Relaxed structures: Fm-3m NbN(100) on P63/mmc Ru(10-11)

8 cells of NbN(100) on 6 of Ru(10-11), with [01-1] along [01-1-1]; the film is strained by +4.4% and −2.7% in the plane and +0.0% along its normal. The learned potential PET-MAD placed the film on the substrate, for up to three pairs of terminations. DFT then relaxed up to 6 Å on each side of the interface, with the rest of the substrate held and the rest of the film rigid, and the same atoms of each slab alone.

The interface (48 N, 48 Nb and 72 Ru atoms), relaxed in r2SCAN+rVV10:
168
Lattice="-4.0487 4.8653 0 -8.0975 -9.7305 0 0 0 38.4" pbc="T T F"
Ru -10.798 -5.038 7.257
Ru -8.099 -5.038 7.257
Ru -5.4 -5.038 7.257
Ru -6.749 -0.173 7.257
Ru -4.05 -0.173 7.257
Ru -1.351 -0.173 7.257
Ru -9.447 -7.259 7.541
Ru -6.748 -7.259 7.541
Ru -8.098 -2.393 7.541
Ru -5.398 -2.393 7.541
Ru -2.699 -2.393 7.541
Ru -4.049 2.472 7.541
Ru -8.1 -8.813 9.213
Ru -9.449 -3.947 9.213
Ru -6.75 -3.947 9.213
Ru -4.051 -3.947 9.213
Ru -5.4 0.918 9.213
Ru -2.701 0.918 9.213
Ru -10.797 -6.187 9.517
Ru -8.098 -6.187 9.517
Ru -5.399 -6.187 9.517
Ru -6.748 -1.321 9.517
Ru -4.049 -1.321 9.517
Ru -1.35 -1.321 9.517
Ru -9.448 -7.674 11.267
Ru -6.749 -7.674 11.267
Ru -8.098 -2.809 11.267
Ru -5.399 -2.809 11.267
Ru -2.7 -2.809 11.267
Ru -4.049 2.057 11.267
Ru -9.448 -5.054 11.603
Ru -6.748 -5.054 11.603
Ru -8.098 -0.189 11.603
Ru -5.399 -0.188 11.603
Ru -2.7 -0.189 11.603
Ru -4.049 4.677 11.603
Ru -8.101 -6.558 13.301
Ru -9.442 -1.667 13.293
Ru -6.738 -1.686 13.31
Ru -4.059 -1.683 13.335
Ru -5.393 3.178 13.309
Ru -2.714 3.173 13.302
Ru -10.798 -3.933 13.631
Ru -8.096 -3.927 13.63
Ru -5.397 -3.926 13.638
Ru -1.351 0.938 13.62
Ru -6.746 0.95 13.657
Ru -4.065 0.929 13.653
Ru -9.455 -5.383 15.312
Ru -6.761 -5.422 15.284
Ru -8.076 -0.545 15.324
Ru -2.683 -0.508 15.316
Ru -5.439 -0.553 15.433
Ru -4.068 4.265 15.385
Ru -9.443 -2.823 15.632
Ru -8.118 -7.699 15.717
Ru -6.771 -2.782 15.72
Ru -5.459 2.054 15.716
Ru -2.669 2.077 15.694
Ru -4.021 -2.826 15.755
Ru -5.429 -4.349 17.307
Ru -4.049 0.561 17.272
Ru -10.799 -4.337 17.369
Ru -8.127 -4.328 17.38
Ru -1.296 0.582 17.46
Ru -6.75 -6.586 17.577
Ru -2.732 -1.627 17.626
Ru -9.384 -6.529 17.663
Ru -8.144 -1.711 17.671
Ru -6.735 0.555 17.803
Ru -4.047 3.107 17.843
Ru -5.351 -1.754 17.924
Nb -9.514 -3.28 19.623
Nb -5.015 -3.995 19.709
Nb -4.031 -0.015 19.69
Nb -7.588 -5.731 19.799
Nb -11.959 -5.05 19.835
Nb -1.855 2.07 19.822
Nb -2.025 -2.325 19.896
Nb -7.088 -1.561 19.93
N -6.943 0.627 20.04
N -4.018 2.328 19.978
N -4.891 -1.885 20.053
N -7.704 -7.867 20.279
N -5.321 -6.063 20.28
N -9.772 -5.406 20.258
N -7.258 -3.668 20.256
N -1.993 -0.094 20.292
N -4.455 0.238 22.004
N -7.585 -5.769 22.243
N -4.888 -3.99 22.213
N -9.447 -3.361 22.223
N -2.449 -2.152 22.206
N -7.068 -1.514 22.204
N -1.865 2.108 22.184
N -4.005 4.541 22.212
Nb -9.877 -5.453 22.35
Nb -4.854 -1.871 22.33
Nb -6.56 0.565 22.29
Nb -4.108 2.384 22.286
Nb -7.607 -7.922 22.369
Nb -5.377 -6.086 22.354
Nb -7.127 -3.682 22.376
Nb -2.342 0.03 22.352
Nb -11.814 -5.12 24.442
Nb -5.147 -3.989 24.439
Nb -2.315 -2.258 24.448
Nb -6.792 -1.593 24.429
Nb -4.534 0.306 24.355
N -6.912 0.555 24.426
Nb -2.106 2.173 24.412
N -8.02 -7.849 24.503
Nb -7.315 -5.796 24.472
N -9.567 -5.495 24.508
N -7.506 -3.637 24.51
Nb -9.694 -3.324 24.458
N -4.495 -1.892 24.461
N -9.031 -1.276 24.499
N -2.167 -0.027 24.503
N -4.263 2.519 24.451
Nb -7.763 -7.921 26.623
Nb -5.232 -6.096 26.623
N -7.51 -5.792 26.623
Nb -9.787 -5.488 26.623
N -4.979 -3.968 26.623
Nb -7.257 -3.664 26.623
N -9.534 -3.36 26.623
N -2.449 -2.143 26.623
Nb -4.726 -1.839 26.623
N -7.004 -1.535 26.623
Nb -2.196 -0.015 26.623
N -4.473 0.289 26.623
Nb -6.751 0.593 26.623
N -1.943 2.114 26.623
Nb -4.22 2.418 26.623
N -3.967 4.546 26.623
N -7.748 -7.921 28.78
N -5.217 -6.097 28.78
N -9.772 -5.489 28.78
N -7.242 -3.664 28.78
N -4.711 -1.84 28.78
N -2.18 -0.015 28.78
N -6.735 0.593 28.78
N -4.205 2.417 28.78
Nb -7.493 -5.792 28.963
Nb -4.963 -3.968 28.963
Nb -9.518 -3.359 28.963
Nb -2.433 -2.143 28.963
Nb -6.987 -1.535 28.963
Nb -4.457 0.29 28.963
Nb -1.926 2.114 28.963
Nb -3.951 4.547 28.963
Nb -7.754 -7.916 30.878
Nb -5.224 -6.092 30.878
Nb -9.778 -5.484 30.878
Nb -7.248 -3.659 30.878
Nb -4.718 -1.835 30.878
Nb -2.187 -0.01 30.878
Nb -6.742 0.598 30.878
Nb -4.211 2.423 30.878
N -7.5 -5.788 31.16
N -4.97 -3.964 31.16
N -9.524 -3.355 31.16
N -2.439 -2.139 31.16
N -6.994 -1.531 31.16
N -4.464 0.293 31.16
N -1.933 2.118 31.16
N -3.958 4.551 31.16

The strained slab of Fm-3m NbN(100) alone (48 N and 48 Nb atoms), relaxed in r2SCAN+rVV10:
96
Lattice="-4.0487 4.8653 0 -8.0975 -9.7305 0 0 0 25.6" pbc="T T F"
N -9.754 -5.583 7.018
N -7.692 -7.946 7.124
N -7.357 -3.619 7.172
N -4.724 -1.865 7.256
N -6.83 0.606 7.266
N -4.152 2.332 7.265
N -5.298 -6.089 7.38
N -2.14 -0.077 7.361
Nb -7.639 -5.761 7.483
Nb -5.205 -3.897 7.521
Nb -9.564 -3.447 7.462
Nb -2.266 -2.217 7.545
Nb -6.935 -1.508 7.528
Nb -4.629 0.227 7.537
Nb -1.788 2.019 7.486
Nb -3.758 4.467 7.484
Nb -7.896 -7.977 9.393
Nb -9.771 -5.508 9.384
Nb -7.161 -3.717 9.466
N -9.543 -3.361 9.528
Nb -4.869 -1.85 9.549
Nb -6.61 0.571 9.535
Nb -4.377 2.396 9.515
Nb -5.397 -6.055 9.584
N -7.613 -5.841 9.589
N -4.852 -4.002 9.582
N -2.618 -2.123 9.596
N -7.168 -1.542 9.584
Nb -2.023 -0.048 9.605
N -4.306 0.238 9.591
N -2.065 2.115 9.564
N -3.848 4.477 9.582
N -7.728 -7.935 11.631
N -9.794 -5.508 11.703
N -7.413 -3.647 11.68
N -4.56 -1.885 11.736
N -9.11 -1.262 11.747
N -6.931 0.606 11.726
N -4.059 2.362 11.712
Nb -7.296 -5.808 11.792
Nb -5.163 -3.965 11.805
Nb -9.649 -3.343 11.825
Nb -2.271 -2.198 11.797
Nb -6.807 -1.556 11.802
N -2.362 -0.03 11.758
Nb -4.665 0.286 11.794
Nb -1.77 2.041 11.819
Nb -4.125 4.522 11.794
Nb -7.789 -7.942 13.931
Nb -5.258 -6.118 13.931
N -7.536 -5.814 13.931
Nb -9.813 -5.51 13.931
N -5.005 -3.989 13.931
Nb -7.282 -3.685 13.931
N -9.56 -3.381 13.931
N -2.475 -2.165 13.931
Nb -4.752 -1.861 13.931
N -7.029 -1.557 13.931
Nb -2.221 -0.036 13.931
N -4.499 0.268 13.931
Nb -6.776 0.572 13.931
N -1.968 2.092 13.931
Nb -4.246 2.396 13.931
N -3.993 4.525 13.931
N -7.773 -7.943 16.088
N -5.243 -6.119 16.088
N -9.798 -5.51 16.088
N -7.267 -3.686 16.088
N -4.737 -1.861 16.088
N -2.206 -0.037 16.088
N -6.761 0.571 16.088
N -4.231 2.396 16.088
Nb -7.519 -5.814 16.272
Nb -4.989 -3.989 16.272
Nb -9.544 -3.381 16.272
Nb -2.458 -2.165 16.272
Nb -7.013 -1.556 16.272
Nb -4.483 0.268 16.272
Nb -1.952 2.092 16.272
Nb -3.977 4.525 16.272
Nb -7.78 -7.938 18.186
Nb -5.249 -6.113 18.186
Nb -9.804 -5.505 18.186
Nb -7.274 -3.681 18.186
Nb -4.743 -1.856 18.186
Nb -2.213 -0.032 18.186
Nb -6.768 0.577 18.186
Nb -4.237 2.401 18.186
N -7.526 -5.809 18.469
N -4.995 -3.985 18.469
N -9.55 -3.377 18.469
N -2.465 -2.161 18.469
N -7.02 -1.552 18.469
N -4.489 0.272 18.469
N -1.959 2.097 18.469
N -3.983 4.529 18.469
